Relaxed structures from a DFT study of interstitial Mo in In3AlAs4 (P-43m)

They can include metastable forms and reference structures, such as a clean host or a free molecule. Learned potentials proposed many of the starting structures, and made any amorphous part.

A periodic cell (Al6As24In18Mo, charge +4, atomic moments summing to 1.7 μB), relaxed in r2SCAN+rVV10:
49
Lattice="-5.9727 -5.9727 5.9727 -5.9727 5.9727 5.9727 -5.9727 0 -11.9455" pbc="T T T"
As -7.358 1.392 -7.43
Al -11.924 0.027 -5.989
In -8.958 2.807 -5.955
In -8.968 -2.779 -5.941
Al -5.966 0.032 -5.922
As -4.521 1.463 -4.554
As -10.487 -4.566 -4.537
As -7.349 -1.402 -4.491
As -10.539 1.385 -4.468
In -11.846 3.147 -3.081
In -8.897 0.024 -2.956
In -3.008 0.007 -2.971
In -12 -2.843 -2.849
In -5.828 2.901 -2.844
As -16.442 -1.376 -1.377
As -10.412 -1.42 -1.4
As -4.544 -1.406 -1.426
As -13.363 1.41 -1.405
As -7.399 1.453 -1.391
As -10.532 4.518 -1.325
Mo -14.901 0.038 0.007
Al -11.78 0.02 0.023
Al -5.957 0.005 0.01
Al -0.129 0.032 0.004
In -8.894 -2.974 0.057
In -8.916 2.98 0.06
As -13.393 -1.389 1.416
As -1.489 -1.419 1.428
As -4.51 1.449 1.412
As -7.358 -1.41 1.452
As -10.466 1.449 1.486
As -7.394 4.602 1.451
In -6.068 2.9 2.874
In -5.966 -2.975 2.993
In -8.887 0.013 2.995
In -3.001 0.031 2.975
In -11.901 2.994 3.007
In -14.912 0.001 3.214
As -7.412 -4.517 4.508
As -10.483 -1.359 4.548
As -4.555 -1.385 4.512
As -13.315 1.474 4.588
As -7.384 1.47 4.587
In -8.973 -2.995 5.928
In -8.989 3.001 5.948
Al -11.925 0.006 5.992
As -7.343 -1.482 7.326
As -10.524 1.463 7.398
In -8.907 -0.004 8.759

A periodic cell (Al6As24In18Mo, charge +2, atomic moments summing to 1.7 μB), relaxed in r2SCAN+rVV10:
49
Lattice="-5.9727 -5.9727 5.9727 -5.9727 5.9727 5.9727 -5.9727 0 -11.9455" pbc="T T T"
As -7.397 1.407 -7.394
In -9.167 -2.838 -6.194
In -9.006 2.961 -6.013
Al -6.019 -0.041 -5.934
As -7.421 -1.608 -4.553
As -4.551 1.399 -4.56
As -10.39 -4.544 -4.548
As -13.371 -1.449 -4.538
As -10.526 1.394 -4.549
As -13.33 4.549 -4.53
In -11.931 -3.019 -2.996
In -8.961 -0.068 -3.028
In -2.925 0.042 -3.013
In -11.969 2.931 -2.989
In -5.949 2.963 -2.975
In -5.765 -2.817 -2.817
As -10.516 -1.456 -1.463
As -7.43 1.399 -1.472
As -13.45 1.422 -1.39
As -4.422 -1.294 -1.315
As -10.611 4.44 -1.344
In -8.978 -3.038 -0.07
Al -11.95 -0.096 -0.05
Al -17.86 -0.011 -0.001
Al -6.018 0.034 0.024
In -8.954 2.939 0.004
As -13.391 -1.463 1.421
As -7.462 -1.448 1.372
As -10.6 1.433 1.444
As -4.558 1.455 1.418
As -7.411 4.548 1.386
Mo -13.411 1.467 1.452
In -6.027 -3.004 2.916
In -2.962 0.041 2.931
In -9.011 -0.054 2.973
In -6.002 2.989 2.963
In -15.047 -0.227 3.093
As -4.676 -1.303 4.397
As -13.354 1.428 4.389
As -10.516 -1.466 4.543
As -7.456 1.431 4.492
As -4.57 4.514 4.525
As -7.356 -4.535 4.563
Al -11.942 -0.014 5.907
In -8.949 -2.999 5.965
Al -6.043 0.032 5.97
In -8.916 2.973 6.004
As -10.529 1.424 7.369
In -9.01 -0.055 8.941

A periodic cell (Al6As24In18Mo, charge +2, atomic moments summing to 3.3 μB), relaxed in r2SCAN+rVV10:
49
Lattice="-5.9727 -5.9727 5.9727 -5.9727 5.9727 5.9727 -5.9727 0 -11.9455" pbc="T T T"
As -7.469 1.412 -7.338
In -9.227 -2.964 -6.03
Al -6.017 -0.049 -5.966
In -9.03 3.019 -5.96
As -7.396 -1.606 -4.554
As -4.571 1.418 -4.601
As -10.7 -4.564 -4.546
As -10.537 1.419 -4.516
As -13.403 4.501 -4.481
In -8.93 -0.042 -3.053
In -2.947 0.06 -3.065
In -12.09 -2.999 -2.969
In -11.979 2.937 -2.934
In -5.693 -2.803 -2.833
As -10.445 -1.542 -1.552
As -7.369 1.405 -1.523
As -10.56 4.453 -1.354
As -4.363 -1.302 -1.317
As -13.419 1.385 -1.329
In -8.925 -3.075 -0.086
Al -11.788 -0.14 -0.15
Al -0.115 -0.052 -0.019
Al -5.983 0.029 -0.003
In -8.871 2.94 -0.036
As -7.421 -1.461 1.343
As -13.369 -1.343 1.404
As -10.476 1.411 1.396
As -4.564 1.444 1.434
As -7.391 4.557 1.379
Mo -13.227 1.45 1.489
In -6.016 -2.988 2.94
In -11.909 -2.949 2.951
In -15.191 -0.072 3.009
In -8.93 -0.054 2.961
In -3.009 0.019 2.979
In -5.992 2.999 2.969
As -13.32 1.405 4.348
As -7.421 -4.521 4.527
As -10.48 -1.451 4.517
As -4.643 -1.369 4.483
As -7.415 1.425 4.507
As -4.614 4.54 4.56
Al -11.928 -0.031 5.888
In -8.969 -2.996 5.981
Al -6.026 0.021 5.992
In -8.925 2.917 6.021
As -7.464 -1.396 7.423
As -10.566 1.417 7.378
In -9.054 -0.016 8.983

A periodic cell (Al6As24In18Mo), relaxed in r2SCAN+rVV10:
49
Lattice="-5.9727 -5.9727 5.9727 -5.9727 5.9727 5.9727 -5.9727 0 -11.9455" pbc="T T T"
In -8.928 0.028 -8.969
As -7.394 1.448 -7.394
In -9.075 -2.893 -6.076
In -8.967 3.006 -5.959
Al -5.993 0.007 -5.949
As -10.48 -4.574 -4.552
As -7.394 -1.464 -4.561
As -4.539 1.442 -4.553
As -13.37 -1.432 -4.533
As -10.519 1.426 -4.537
As -13.351 4.549 -4.536
In -11.913 -3.003 -3.004
In -14.947 -0.02 -2.966
In -8.949 -0.031 -3.006
In -2.961 0.032 -3.014
In -11.967 2.957 -2.97
In -5.858 -2.879 -2.895
As -10.506 -1.441 -1.451
As -4.471 -1.362 -1.372
As -13.391 1.409 -1.407
As -7.407 1.428 -1.443
As -10.569 4.491 -1.365
In -8.945 -3.014 -0.056
Al -17.887 -0.008 -0.008
Al -11.923 -0.016 -0.037
Al -5.992 0.02 0.013
In -8.953 2.964 0.023
As -13.357 -1.399 1.414
As -7.428 -1.431 1.407
As -10.541 1.409 1.412
As -4.541 1.439 1.432
As -7.392 4.549 1.419
Mo -13.411 1.472 1.468
In -5.996 -2.992 2.945
In -11.947 -2.967 2.987
In -9 -0.016 2.98
In -5.989 2.977 2.984
In -15.017 -0.116 3.089
As -7.378 -4.54 4.542
As -4.606 -1.364 4.474
As -13.332 1.409 4.498
As -7.429 1.423 4.531
As -4.558 4.52 4.533
As -10.503 -1.454 4.556
Al -11.927 -0.009 5.947
In -8.939 -2.995 5.977
Al -5.999 0.022 5.987
In -8.932 2.976 6.003
As -10.51 1.42 7.399

A periodic cell (Al6As24In18Mo, charge -2), relaxed in r2SCAN+rVV10:
49
Lattice="-5.9727 -5.9727 5.9727 -5.9727 5.9727 5.9727 -5.9727 0 -11.9455" pbc="T T T"
As -7.432 1.467 -7.407
Al -5.836 0.193 -6.022
Al -11.948 0.111 -5.921
In -8.994 2.978 -5.936
In -8.946 -2.592 -5.843
As -10.942 -4.707 -4.596
As -7.129 -1.174 -4.555
As -10.54 1.497 -4.424
In -11.98 -2.963 -2.975
In -3.228 -0.037 -2.959
In -8.787 0.105 -3.042
In -14.847 -0.02 -2.942
In -12.051 2.989 -2.814
As -10.116 -1.673 -1.658
As -4.833 -1.601 -1.616
As -7.329 1.544 -1.414
As -10.479 4.545 -1.355
As -13.209 1.126 -1.305
Al -11.491 -0.269 -0.242
Al -5.874 0.002 -0.071
In -8.685 -3.005 0.091
In -8.928 2.982 0.077
Mo -14.67 0.835 0.8
As -13.266 -1.328 1.121
As -10.478 -4.341 1.423
As -10.401 1.281 1.367
As -4.524 1.477 1.404
As -7.276 -1.339 1.514
As -7.451 4.573 1.526
In -12.754 2.241 2.192
In -2.976 0.046 2.942
In -11.998 -2.773 2.959
In -5.992 2.978 2.99
In -5.942 -3.003 3.059
In -8.885 0.029 3.07
In -14.803 0.137 3.361
As -7.498 -4.614 4.447
As -4.592 -1.277 4.537
As -4.549 4.534 4.54
As -10.454 -1.408 4.61
As -7.427 1.529 4.63
As -13.017 1.463 4.77
In -8.891 -3.01 5.947
In -9.175 3.061 5.907
Al -6.198 5.821 5.882
Al -11.829 -0.068 6.17
As -7.373 -1.416 7.372
As -7.527 4.423 7.42
As -10.439 1.418 7.527

A periodic cell (Al6As24In18Mo, charge -2, atomic moments summing to 1.6 μB), relaxed in r2SCAN+rVV10:
49
Lattice="-5.9727 -5.9727 5.9727 -5.9727 5.9727 5.9727 -5.9727 0 -11.9455" pbc="T T T"
In -8.925 0.03 -8.957
As -7.361 1.489 -7.46
Al -5.917 0.126 -5.992
In -8.948 2.932 -5.968
In -9.023 -2.767 -5.916
Al -11.951 0.08 -5.939
As -7.321 -1.235 -4.556
As -10.517 1.468 -4.48
As -10.739 -4.782 -4.414
In -11.863 -2.923 -3.037
In -14.853 0.026 -3.015
In -11.938 3.126 -2.995
In -3.14 -0.078 -2.913
In -8.891 0.069 -2.949
As -4.816 -1.578 -1.604
As -13.182 1.344 -1.557
As -10.401 -1.457 -1.452
As -16.425 -1.363 -1.383
As -7.352 1.473 -1.359
As -10.474 4.552 -1.359
In -8.861 -2.957 0.044
Al -11.788 -0.003 0.006
Al -5.886 -0.032 -0.017
Al -0.12 -0.02 -0.02
In -8.903 3.009 0.072
Mo -14.429 0.638 0.571
As -10.458 -4.473 1.44
As -13.233 -1.556 1.356
As -1.542 -1.469 1.377
As -4.525 1.452 1.446
As -7.342 -1.383 1.492
As -10.349 1.379 1.457
As -7.4 4.59 1.509
In -12.744 2.227 2.137
In -5.979 -3.003 3.018
In -5.936 3.028 3.015
In -11.875 -2.972 3.07
In -8.85 0.03 3.082
In -14.756 -0.01 3.227
As -7.468 -4.574 4.493
As -4.602 -1.337 4.523
As -10.465 -1.383 4.606
As -7.391 1.541 4.626
As -13.183 1.51 4.696
In -9.152 3.071 5.889
In -8.93 -3.004 5.976
Al -11.897 0.006 6.084
As -7.378 -1.429 7.362
As -10.481 1.442 7.462

A periodic cell (Al6As24In18Mo, charge -4), relaxed in r2SCAN+rVV10:
49
Lattice="-5.9727 -5.9727 5.9727 -5.9727 5.9727 5.9727 -5.9727 0 -11.9455" pbc="T T T"
As -7.337 1.409 -7.481
In -8.71 -2.832 -6.592
Al -5.923 0.064 -5.933
In -8.999 2.69 -5.901
Al -12.001 0.103 -5.77
As -10.538 -4.53 -4.674
As -7.504 -1.244 -4.635
As -13.445 -1.395 -4.428
As -10.717 1.577 -4.274
In -11.836 -2.952 -3.013
In -3.133 -0.063 -2.916
In -9.03 0.051 -2.947
In -14.946 0.187 -2.746
In -12.472 3.278 -2.627
As -4.821 -1.553 -1.607
As -12.71 0.801 -1.61
As -7.357 1.456 -1.429
As -10.488 4.579 -1.377
As -10.349 -1.585 -1.329
As -16.399 -1.423 -1.259
In -8.726 -3.096 0.006
Al -5.906 0.004 -0.042
In -8.89 3.007 0.005
Al -11.707 -0.264 0.304
Mo -14.289 0.569 0.314
As -1.529 -1.311 1.317
As -10.441 -4.472 1.435
As -7.369 -1.356 1.447
As -4.562 1.517 1.399
As -13.481 -1.651 1.509
As -10.325 1.406 1.505
As -7.39 4.595 1.497
In -12.819 2.236 1.932
In -5.971 -2.892 3.01
In -3.059 0.048 2.964
In -11.839 -2.941 3.059
In -14.891 0.079 3.097
In -8.805 0.077 3.114
In -5.916 3.069 3.051
As -7.431 -4.54 4.439
As -10.407 -1.383 4.622
As -4.7 -1.229 4.589
As -13.107 1.438 4.564
As -7.368 1.566 4.684
Al -6.025 -5.901 5.937
In -9.113 3.15 5.889
In -8.847 -2.991 5.995
Al -11.854 0.022 6.083
As -10.45 1.501 7.486

A periodic cell (Al6As24In18Mo, charge -4, atomic moments summing to 1.6 μB), relaxed in r2SCAN+rVV10:
49
Lattice="-5.9727 -5.9727 5.9727 -5.9727 5.9727 5.9727 -5.9727 0 -11.9455" pbc="T T T"
In -8.98 0.005 -8.926
As -7.35 1.466 -7.436
As -10.504 4.545 -7.28
In -8.529 -2.666 -6.495
Al -5.913 0.09 -5.926
In -8.983 2.832 -5.898
Al -11.958 0.113 -5.797
As -10.553 -4.55 -4.619
As -7.386 -1.187 -4.508
As -10.688 1.632 -4.329
In -11.849 -2.941 -2.997
In -9.041 0.094 -2.969
In -3.135 -0.068 -2.892
In -5.887 2.954 -2.895
In -12.507 3.259 -2.556
As -12.774 0.69 -1.827
As -4.852 -1.558 -1.615
As -7.373 1.426 -1.374
As -10.511 4.546 -1.35
As -10.352 -1.537 -1.35
In -8.723 -3.035 0.005
Al -5.869 -0.001 -0.022
Al -0.066 0.04 0.023
In -8.877 3.03 0.035
Al -11.725 -0.159 0.232
Mo -14.222 0.635 0.258
As -1.521 -1.366 1.333
As -10.41 -4.458 1.436
As -4.535 1.489 1.446
As -13.401 -1.59 1.539
As -7.321 -1.366 1.471
As -10.307 1.417 1.507
As -7.386 4.604 1.521
In -12.776 2.262 2.002
In -5.943 -2.916 3.046
In -5.963 3.01 3.049
In -14.982 0.027 3.064
In -8.831 0.036 3.109
As -7.415 -4.564 4.458
As -13.21 1.406 4.535
As -10.456 -1.403 4.606
As -4.661 -1.273 4.627
As -7.413 1.534 4.693
In -9.13 3.167 5.872
In -8.883 -3.019 5.961
Al -11.907 0.023 6.045
As -7.448 -1.436 7.437
As -10.502 1.509 7.419
In -9.036 0.049 9.027

A periodic cell (Al6As24In18Mo, charge +6), relaxed in r2SCAN+rVV10:
49
Lattice="-5.9727 -5.9727 5.9727 -5.9727 5.9727 5.9727 -5.9727 0 -11.9455" pbc="T T T"
As -7.339 1.364 -7.486
In -8.948 -2.701 -5.986
In -8.937 2.739 -5.99
Al -5.968 0.032 -5.94
As -10.416 -4.599 -4.608
As -4.52 1.463 -4.592
As -7.34 -1.393 -4.49
As -10.544 1.365 -4.495
In -11.812 3.176 -3.17
In -8.895 0.032 -2.964
In -3.029 -0.003 -2.995
In -12.036 -2.8 -2.845
In -5.777 2.853 -2.828
As -4.561 -1.405 -1.452
As -16.385 -1.375 -1.392
As -10.41 -1.419 -1.419
As -13.444 1.383 -1.391
As -7.405 1.457 -1.409
As -10.567 4.485 -1.34
In -8.887 -2.975 0.044
Mo -14.913 0.02 -0.015
Al -11.762 0.016 0.008
Al -5.964 0.001 -0.014
Al -0.156 0.012 -0.043
In -8.918 2.974 0.044
As -13.45 -1.371 1.372
As -7.36 -1.407 1.428
As -1.504 -1.421 1.394
As -4.514 1.452 1.377
As -7.412 4.61 1.427
As -10.479 1.451 1.471
In -6.133 2.853 2.797
In -3.023 0.033 2.935
In -5.987 -2.985 2.953
In -8.888 0.002 2.97
In -11.901 2.99 2.987
In -14.921 -0.017 3.259
As -7.41 -4.524 4.471
As -10.477 -1.362 4.52
As -4.58 -1.392 4.46
As -13.304 1.476 4.569
As -7.394 1.472 4.565
In -8.973 -3.004 5.897
Al -5.951 0.034 5.909
In -9.005 3 5.902
Al -11.93 -0.022 5.96
As -7.325 -1.487 7.279
As -10.551 1.471 7.353
In -8.936 -0.023 8.666

A periodic cell (Al6As24In18Mo, charge -3, atomic moments summing to 1 μB), relaxed in r2SCAN+rVV10:
49
Lattice="-5.9727 -5.9727 5.9727 -5.9727 5.9727 5.9727 -5.9727 0 -11.9455" pbc="T T T"
As -7.367 1.476 -7.41
In -8.591 -2.749 -6.489
Al -5.933 0.092 -5.899
In -9.001 2.865 -5.892
Al -11.935 0.109 -5.834
As -10.52 -4.545 -4.584
As -13.358 -1.472 -4.551
As -7.432 -1.229 -4.546
As -10.687 1.616 -4.336
In -11.842 -2.962 -2.975
In -9.039 0.079 -2.962
In -3.118 -0.079 -2.893
In -12.411 3.225 -2.689
As -12.889 0.797 -1.696
As -4.83 -1.561 -1.608
As -7.375 1.429 -1.391
As -10.382 -1.523 -1.342
As -16.466 -1.402 -1.335
As -10.55 4.538 -1.323
In -8.75 -3.019 0.012
Al -5.875 -0.004 -0.035
In -8.884 3.019 0.029
Al -11.74 -0.174 0.259
Mo -14.246 0.58 0.325
As -1.505 -1.306 1.34
As -10.408 -4.471 1.443
As -4.557 1.511 1.428
As -7.324 -1.362 1.462
As -10.312 1.41 1.503
As -7.392 4.605 1.502
As -13.437 -1.606 1.606
In -12.771 2.245 2.031
In -5.935 -2.922 3.016
In -3.017 0.073 2.988
In -5.973 3.029 3.044
In -11.833 -3.023 3.086
In -14.987 0.015 3.144
In -8.82 0.046 3.104
As -7.409 -4.546 4.447
As -10.444 -1.387 4.6
As -4.624 -1.273 4.576
As -13.221 1.424 4.555
As -7.397 1.543 4.691
In -8.894 -3.021 5.948
In -9.106 3.174 5.891
Al -6.009 -5.886 5.976
Al -11.9 0.026 6.04
As -10.477 1.498 7.417
In -8.988 -0.028 8.937

A periodic cell (Al6As24In18Mo, charge -3, atomic moments summing to 2.2 μB), relaxed in r2SCAN+rVV10:
49
Lattice="-5.9727 -5.9727 5.9727 -5.9727 5.9727 5.9727 -5.9727 0 -11.9455" pbc="T T T"
As -7.395 1.514 -7.487
Al -5.915 0.153 -6.037
In -9.182 -2.8 -5.919
In -8.934 2.91 -5.913
As -7.342 -1.252 -4.687
As -10.564 1.482 -4.444
As -10.921 -4.757 -4.215
In -8.804 0.099 -3.051
In -11.953 -2.78 -2.987
In -3.126 -0.102 -2.961
In -14.812 0.094 -2.985
In -11.992 3.081 -2.886
As -4.814 -1.648 -1.697
As -10.194 -1.534 -1.552
As -13.146 1.268 -1.382
As -7.325 1.495 -1.41
As -10.471 4.504 -1.297
As -16.252 -1.124 -1.127
Al -11.581 -0.147 -0.131
Al -5.859 -0.083 -0.123
In -8.789 -3.058 0.053
Al -0.15 0.032 0.07
In -8.882 2.955 0.121
Mo -14.72 0.61 0.648
As -13.17 -1.467 1.234
As -10.487 -4.457 1.445
As -7.341 -1.37 1.438
As -10.417 1.345 1.444
As -4.58 1.415 1.379
As -7.35 4.522 1.547
In -12.857 2.189 2.085
In -2.96 0.054 2.91
In -11.893 -2.867 3.037
In -5.986 -2.948 3.021
In -8.847 0.04 3.056
In -5.706 3.129 3.132
In -14.807 -0.048 3.265
As -7.452 -4.589 4.469
As -4.624 -1.253 4.5
As -10.424 -1.38 4.623
As -7.377 1.58 4.564
As -13.141 1.422 4.693
In -9.158 3.043 5.854
In -8.937 -3.064 5.961
Al -6.025 0.126 5.986
Al -11.877 -0.036 6.131
As -7.441 -1.386 7.324
As -7.521 4.446 7.363
As -10.485 1.464 7.494

A periodic cell (Al6As24In18Mo, charge -1, atomic moments summing to 0.9 μB), relaxed in r2SCAN+rVV10:
49
Lattice="-5.9727 -5.9727 5.9727 -5.9727 5.9727 5.9727 -5.9727 0 -11.9455" pbc="T T T"
As -7.427 1.454 -7.398
Al -5.871 0.148 -5.997
In -8.944 -2.642 -5.893
Al -11.937 0.094 -5.934
In -8.958 2.985 -5.922
As -13.347 -1.41 -4.568
As -10.913 -4.659 -4.534
As -7.181 -1.238 -4.531
As -10.522 1.485 -4.452
In -14.843 0.026 -2.971
In -8.826 0.08 -3.022
In -12.007 -2.926 -2.934
In -3.188 -0.059 -2.926
In -11.984 3.054 -2.906
As -10.212 -1.61 -1.594
As -4.823 -1.597 -1.605
As -16.443 -1.4 -1.407
As -13.19 1.255 -1.383
As -7.348 1.515 -1.411
As -10.484 4.539 -1.349
Al -11.583 -0.192 -0.183
Al -5.878 -0.009 -0.058
In -8.74 -3 0.073
In -8.904 3 0.074
Mo -14.704 0.726 0.704
As -13.228 -1.397 1.256
As -10.462 -4.409 1.427
As -10.386 1.308 1.366
As -4.532 1.475 1.417
As -7.309 -1.352 1.497
As -7.425 4.585 1.524
In -12.755 2.169 2.125
In -2.983 0.047 2.95
In -5.971 -3.001 3.039
In -11.908 -2.871 3.018
In -5.969 3 3.009
In -8.88 0.032 3.065
In -14.812 0.085 3.325
As -7.486 -4.595 4.477
As -4.59 -1.31 4.52
As -10.446 -1.392 4.612
As -7.411 1.526 4.626
As -13.074 1.483 4.712
In -9.154 3.067 5.899
Al -6.142 5.865 5.901
In -8.904 -3.005 5.971
Al -11.854 -0.038 6.129
As -7.513 4.463 7.4
As -10.458 1.441 7.499

A periodic cell (Al6As24In18Mo, charge -1, atomic moments summing to 2.3 μB), relaxed in r2SCAN+rVV10:
49
Lattice="-5.9727 -5.9727 5.9727 -5.9727 5.9727 5.9727 -5.9727 0 -11.9455" pbc="T T T"
In -8.951 0.072 -8.938
As -7.341 1.498 -7.449
In -9.042 -2.718 -6.016
Al -5.903 0.121 -5.976
Al -11.975 0.124 -5.922
In -8.907 2.932 -5.945
As -7.362 -1.235 -4.584
As -10.504 1.485 -4.478
As -10.69 -4.744 -4.323
In -11.904 -2.871 -3.027
In -14.875 0.03 -2.964
In -11.937 3.144 -3.023
In -3.111 -0.076 -2.861
In -8.894 0.079 -2.941
As -4.821 -1.572 -1.594
As -13.018 1.262 -1.594
As -10.328 -1.535 -1.467
As -7.345 1.482 -1.371
As -16.422 -1.371 -1.335
As -10.502 4.511 -1.328
In -8.802 -3.023 0.03
Al -11.7 -0.114 -0.037
Al -5.889 -0.027 -0.013
Al -0.078 -0.041 0.074
In -8.901 2.988 0.086
Mo -14.516 0.675 0.379
As -13.276 -1.475 1.42
As -1.573 -1.453 1.413
As -10.388 1.349 1.435
As -4.538 1.472 1.448
As -10.428 -4.488 1.451
As -7.36 -1.386 1.479
As -7.411 4.603 1.504
In -12.779 2.236 2.06
In -6.002 -2.99 3.026
In -5.947 3.047 3.015
In -11.848 -2.973 3.055
In -8.871 0.027 3.083
In -14.835 -0.056 3.224
As -4.662 -1.274 4.509
As -7.411 -4.589 4.558
As -10.45 -1.401 4.611
As -13.186 1.457 4.598
As -7.413 1.561 4.618
In -9.163 3.076 5.899
In -8.918 -3.014 5.987
Al -11.888 -0.006 6.065
As -7.406 -1.396 7.372
As -10.49 1.448 7.482

A periodic cell (Al6As24In18Mo, charge +1, atomic moments summing to 0.9 μB), relaxed in r2SCAN+rVV10:
49
Lattice="-5.9727 -5.9727 5.9727 -5.9727 5.9727 5.9727 -5.9727 0 -11.9455" pbc="T T T"
As -7.396 1.438 -7.416
In -9.058 -2.846 -6.107
In -8.985 2.984 -5.994
Al -6.01 0.019 -5.943
As -10.542 1.427 -4.55
As -4.528 1.434 -4.568
As -10.399 -4.591 -4.54
As -13.366 -1.447 -4.55
As -7.43 -1.434 -4.541
As -13.364 4.546 -4.544
In -11.906 -3.016 -3.027
In -8.999 -0.004 -2.986
In -2.952 0.034 -3.006
In -12.008 2.94 -2.982
In -5.837 -2.821 -2.935
As -10.522 -1.461 -1.453
As -4.468 -1.353 -1.366
As -13.432 1.378 -1.412
As -7.424 1.427 -1.449
As -10.638 4.431 -1.32
In -8.935 -3.037 -0.096
Al -11.95 -0.067 -0.04
Al -17.866 -0.023 0.004
Al -6.007 0.018 0.007
In -8.961 2.949 0.038
As -7.429 -1.463 1.379
As -13.402 -1.423 1.437
As -10.566 1.386 1.424
As -4.555 1.437 1.419
As -7.407 4.562 1.395
Mo -13.433 1.456 1.47
In -6.003 -3.017 2.933
In -11.938 -2.991 2.98
In -8.997 -0.067 2.963
In -2.975 0.025 2.959
In -6.005 2.98 2.956
In -15.082 -0.237 3.113
As -13.362 1.386 4.371
As -10.508 -1.474 4.542
As -4.63 -1.365 4.452
As -7.444 1.415 4.492
As -4.573 4.505 4.52
As -7.363 -4.551 4.56
Al -11.949 -0.016 5.893
In -8.945 -3.008 5.97
Al -6.019 0.023 5.965
In -8.932 2.961 5.982
As -10.529 1.41 7.363
In -9.006 -0.059 8.938

A periodic cell (Al6As24In18Mo, charge +1, atomic moments summing to 2.4 μB), relaxed in r2SCAN+rVV10:
49
Lattice="-5.9727 -5.9727 5.9727 -5.9727 5.9727 5.9727 -5.9727 0 -11.9455" pbc="T T T"
As -7.431 1.35 -7.451
In -8.984 -2.849 -6.012
Al -5.984 0.01 -5.968
In -8.975 2.869 -6.016
As -10.738 -4.395 -4.718
As -13.318 -1.494 -4.566
As -7.365 -1.449 -4.543
As -10.532 1.407 -4.531
As -4.604 1.466 -4.539
In -3.057 -0.016 -3.057
In -8.908 0.007 -3.035
In -11.896 3.028 -2.995
In -11.954 -2.974 -2.864
In -5.939 2.967 -2.827
As -10.435 -1.406 -1.466
As -16.431 -1.365 -1.423
As -4.562 -1.424 -1.445
As -13.397 1.403 -1.446
As -7.436 1.409 -1.393
As -10.504 4.553 -1.394
Al -0.117 0.018 -0.081
In -8.976 -2.975 0.044
Al -11.852 -0.022 -0.006
Al -5.982 -0.012 0.006
In -8.962 2.983 0.035
Mo -14.849 0.103 0.403
As -13.173 -1.643 1.276
As -7.388 -1.439 1.444
As -4.557 1.453 1.402
As -7.397 4.538 1.443
As -10.518 1.432 1.454
In -2.994 -0.012 2.879
In -5.986 -3.006 2.998
In -8.928 0.008 2.972
In -11.961 2.951 3.02
In -5.975 2.979 2.998
In -14.851 -0.013 3.082
As -7.489 -4.558 4.452
As -4.556 -1.38 4.465
As -10.475 -1.38 4.575
As -13.361 1.438 4.627
As -7.397 1.43 4.554
In -8.982 2.986 5.934
In -8.95 -3 5.954
Al -11.936 -0.007 6.009
Al -5.97 -0.013 5.96
As -10.525 1.455 7.391
As -7.4 4.505 7.363
In -8.926 -0.01 8.817

A periodic cell (Al6As24In18Mo, charge +1, atomic moments summing to 3.7 μB), relaxed in r2SCAN+rVV10:
49
Lattice="-5.9727 -5.9727 5.9727 -5.9727 5.9727 5.9727 -5.9727 0 -11.9455" pbc="T T T"
As -7.394 1.405 -7.417
In -8.959 -2.923 -5.976
Al -5.972 0.003 -5.961
In -8.953 2.91 -5.975
As -10.593 -4.489 -4.483
As -7.393 -1.422 -4.533
As -10.522 1.409 -4.535
As -4.523 1.416 -4.549
In -11.888 3.08 -3.073
In -5.963 -2.979 -2.987
In -8.955 -0.003 -2.987
In -2.98 -0.016 -2.987
In -12.001 -2.889 -2.899
In -5.895 2.895 -2.896
As -13.303 1.477 -1.498
As -10.486 -1.41 -1.399
As -4.542 -1.429 -1.437
As -7.418 1.405 -1.405
As -10.517 4.541 -1.409
In -8.944 -2.993 0.012
Mo -14.919 0.008 0.019
Al -11.917 0.014 0.015
Al -5.971 -0.023 0
In -8.96 2.977 0.004
As -7.399 -1.432 1.434
As -1.453 -1.415 1.395
As -10.511 1.44 1.446
As -4.522 1.41 1.4
As -7.408 4.548 1.414
As -13.297 -1.495 1.488
In -6.033 2.903 2.901
In -5.975 -2.981 2.981
In -8.961 -0.013 2.976
In -2.989 -0.005 2.976
In -14.919 0.004 3.057
As -7.402 -4.537 4.518
As -4.549 -1.419 4.527
As -7.415 1.418 4.541
As -4.603 4.493 4.487
As -10.501 -1.421 4.556
As -13.354 1.447 4.55
Al -5.999 -5.956 5.955
In -8.949 -2.998 5.959
Al -11.944 -0.004 5.97
Al -5.972 0.004 5.957
In -8.968 2.981 5.951
As -7.397 -1.432 7.377
As -10.532 1.449 7.386
In -8.968 0.006 8.88

A periodic cell (Al6As24In18Mo, charge +3, atomic moments summing to 2.5 μB), relaxed in r2SCAN+rVV10:
49
Lattice="-5.9727 -5.9727 5.9727 -5.9727 5.9727 5.9727 -5.9727 0 -11.9455" pbc="T T T"
As -7.408 1.418 -7.383
In -9.184 -2.823 -6.177
In -8.999 3.002 -6.011
Al -11.903 5.939 -5.986
Al -6.019 -0.02 -5.935
As -10.516 1.415 -4.556
As -4.559 1.408 -4.553
As -10.393 -4.57 -4.549
As -7.424 -1.59 -4.55
As -13.367 -1.436 -4.538
As -13.337 4.546 -4.515
In -11.956 -3.036 -3.015
In -8.959 -0.028 -3.031
In -2.926 0.05 -3.006
In -11.98 2.917 -2.987
In -5.765 -2.801 -2.818
As -10.459 -1.519 -1.523
As -7.419 1.418 -1.488
As -13.442 1.389 -1.352
As -4.412 -1.3 -1.312
As -10.645 4.406 -1.31
Al -11.852 -0.14 -0.145
In -8.96 -3.055 -0.049
Al -6.012 0.039 0.011
In -8.948 2.926 0.011
As -13.388 -1.358 1.415
As -7.458 -1.439 1.364
As -10.624 1.394 1.43
As -4.558 1.452 1.415
As -7.424 4.55 1.389
Mo -13.423 1.463 1.466
In -6.035 -3.007 2.915
In -2.969 0.046 2.936
In -11.921 -2.968 2.982
In -8.999 -0.066 2.99
In -6.005 2.982 2.951
In -15.112 -0.211 3.163
As -4.682 -1.306 4.391
As -13.346 1.41 4.385
As -10.506 -1.472 4.55
As -7.452 1.435 4.49
As -4.582 4.508 4.515
As -7.357 -4.534 4.57
Al -11.925 -0.033 5.92
In -8.944 -3.001 5.975
Al -6.036 0.038 5.966
In -8.911 2.966 6.009
As -10.532 1.428 7.372
In -9.028 -0.063 8.937
